Relaxed surfaces of PbMoO4 (I41/a)

Miller indices refer to the conventional cell with roughly a = 5.4 Å, c = 12.1 Å. A slab's termination, or an adsorbate's site, needn't be the most stable one. Unless it was free, the lattice is the bulk crystal's, which may come from another functional.

A (001) slab (4 Mo, 16 O and 4 Pb atoms), relaxed in r2SCAN+rVV10:
24
Lattice="5.428 0 0 0 5.428 0 0 0 25.5168" pbc="T T F"
O 3.856 0.547 7.406
O 1.572 2.167 7.406
Mo 2.714 1.357 8.425
Pb 0 4.071 8.361
O 1.813 0.064 9.352
O 3.615 2.649 9.352
O 4.605 0.039 10.215
O 0.823 2.675 10.215
Mo 0 1.357 11.136
Pb 2.714 4.071 11.232
O 1.224 0.636 12.164
O 4.204 2.078 12.164
O 1.224 3.35 13.353
O 4.204 4.792 13.353
Pb 2.714 1.357 14.285
Mo 0 4.071 14.381
O 4.605 2.753 15.302
O 0.823 5.389 15.302
O 1.813 2.778 16.165
O 3.615 5.363 16.165
Mo 2.714 4.071 17.092
Pb 0 1.357 17.156
O 3.856 3.261 18.111
O 1.572 4.881 18.111

A (101) slab (6 Mo, 24 O and 6 Pb atoms), relaxed in r2SCAN+rVV10:
36
Lattice="5.428 0 0 -2.714 6.5692 0 0 0 28.1735" pbc="T T F"
O 3.118 2.269 7.356
Pb 1.447 0.237 7.489
O -0.581 4.487 7.88
O 2.21 5.434 8.284
Mo -1.218 2.971 8.511
O 0.151 1.8 8.741
O 2.697 0.295 9.429
Mo 1.345 5.709 9.775
O 3.37 3.201 10.075
O 0.659 4.244 10.51
O 2.546 6.34 10.905
Pb 1.412 1.879 11
Pb -1.353 4.553 12.241
O 2.829 0.124 12.346
O -0.606 2.154 12.748
O 2.129 3.117 13.168
Mo 4.089 0.704 13.456
O 2.662 6.08 13.772
O 0.052 4.658 14.401
Mo 1.339 3.464 14.718
O 3.299 1.051 15.005
O 0.606 2.015 15.425
O 2.599 4.044 15.828
Pb -1.361 6.185 15.933
Pb 4.016 2.289 17.174
O 0.168 4.397 17.269
O 2.055 6.493 17.663
O 2.058 0.967 18.099
Mo 1.369 5.029 18.398
O 2.731 3.873 18.744
O -0.151 2.368 19.432
Mo 1.218 1.197 19.662
O 0.504 5.304 19.889
O -2.133 6.25 20.293
Pb -1.447 3.931 20.685
O 2.31 1.899 20.818

A (213) slab (10 Mo, 40 O and 10 Pb atoms), relaxed in r2SCAN+rVV10:
60
Lattice="7.1077 0 0 2.0726 11.9591 0 0 0 26.5511" pbc="T T F"
O 7.267 11.41 7.566
Pb 3.825 9.284 8.544
O 3.227 11.614 8.505
O 3.356 1.317 9.082
O 8.557 9.503 9.136
O 5.102 7.089 9.241
Mo 7.39 10.848 9.154
Mo 1.765 0.867 9.624
O 5.743 10.224 9.631
O 0.726 2.338 9.661
Pb 5.383 2.534 9.988
O 5.831 0.265 10.25
O 8.251 7.086 10.306
Pb 1.695 4.628 10.429
O 6.45 4.956 10.641
Mo 5.359 6.383 10.803
O 3.413 8.885 10.827
O 1.803 0.107 11.248
O 3.789 5.729 11.344
Mo 1.756 8.355 11.344
O 3.213 2.626 11.564
O 7.807 9.765 11.717
O 5.891 7.627 11.961
Pb 5.282 10.062 12.085
O 6.129 2.557 12.271
Pb 8.839 11.932 12.643
O 1.309 4.263 12.735
O 1.924 7.545 12.904
O 4.267 0.442 13.046
Mo 3.257 1.875 13.156
Mo 6.813 3.771 13.396
O 5.804 5.204 13.505
O 3.111 10.06 13.647
O 1.653 1.383 13.816
Pb 3.304 5.673 13.908
O 3.941 3.089 14.28
Pb 6.861 7.543 14.466
O 6.251 9.978 14.59
O 4.335 7.839 14.834
O 6.857 3.019 14.987
Mo 3.279 9.249 15.207
O 8.354 11.875 15.207
O 1.159 5.539 15.303
O 1.622 8.72 15.724
Mo 6.784 11.222 15.748
O 3.62 0.689 15.91
Pb 1.267 1.017 16.122
O 3.892 10.518 16.245
O 4.24 5.381 16.301
Pb 4.687 3.112 16.563
O 2.237 3.308 16.89
Mo 1.197 4.778 16.927
O 6.4 7.381 16.92
O 7.041 10.516 17.31
Mo 4.753 6.756 17.398
O 3.586 8.101 17.415
O 6.715 4.328 17.469
O 1.809 5.991 18.046
Pb 8.318 8.32 18.007
O 4.875 6.195 18.985

A (112) slab (8 Mo, 32 O and 8 Pb atoms), relaxed in r2SCAN+rVV10:
48
Lattice="7.1077 0 0 0 7.6763 0 0 0 27.7504" pbc="T T F"
O 5.184 6.738 7.551
O 1.107 7.209 8.398
O 3.377 1.223 8.503
O 0.755 2.418 8.846
Pb 5.396 2.672 9.089
Pb 1.719 4.886 9.09
Mo 1.78 0.969 9.153
Mo 5.352 6.628 9.227
O 6.463 5.228 9.529
O 5.867 0.564 9.925
O 3.744 6.159 9.879
O 3.212 3.18 10.486
O 1.831 0.612 10.917
O 6.116 3.247 11.335
O 1.29 5.131 11.455
O 5.763 6.239 11.975
Mo 6.753 4.762 12.076
Mo 3.256 2.835 12.228
Pb 6.798 0.947 12.313
Pb 3.228 6.716 12.313
O 4.269 1.398 12.508
O 1.65 2.537 12.922
O 3.905 4.28 13.021
O 6.855 4.435 13.793
O 1.143 7.079 13.957
O 4.092 7.234 14.729
O 6.348 1.301 14.829
O 3.728 2.44 15.242
Pb 1.199 2.891 15.438
Pb 4.769 4.799 15.438
Mo 4.742 1.004 15.523
Mo 1.245 6.752 15.675
O 2.235 5.276 15.775
O 6.708 6.384 16.296
O 1.882 0.591 16.415
O 6.167 3.226 16.834
O 4.785 0.658 17.264
O 2.131 3.274 17.825
O 4.253 5.356 17.871
O 1.535 6.287 18.222
Mo 2.646 4.886 18.524
Mo 6.218 2.869 18.598
Pb 2.601 1.166 18.661
Pb 6.278 6.629 18.66
O 0.134 1.42 18.905
O 4.62 2.615 19.247
O 6.891 4.306 19.352
O 2.813 4.776 20.199
